Relaxed crystal structures

TmNi4As2 (P42/mnm), relaxed in r2SCAN:
{"group": "P4_2/mnm", "cell": {"a": 7.152, "c": 3.724}, "sites": [["Tm", "2a", 0, 0, 0], ["Ni", "8i", 0.1546, 0.5881, 0], ["As", "4f", 0.2821, 0.2821, 0]]}

TmZrNi8As4 (Cmmm), relaxed in r2SCAN:
{"group": "Cmmm", "cell": {"a": 9.987, "b": 10.092, "c": 3.717}, "sites": [["Tm", "2a", 0, 0, 0], ["Zr", "2c", 0.5, 0, 0.5], ["Ni", "8p", 0.3714, 0.2167, 0], ["Ni", "8q", 0.2161, 0.1272, 0.5], ["As", "4g", 0.288, 0, 0], ["As", "4j", 0, 0.2229, 0.5]]}
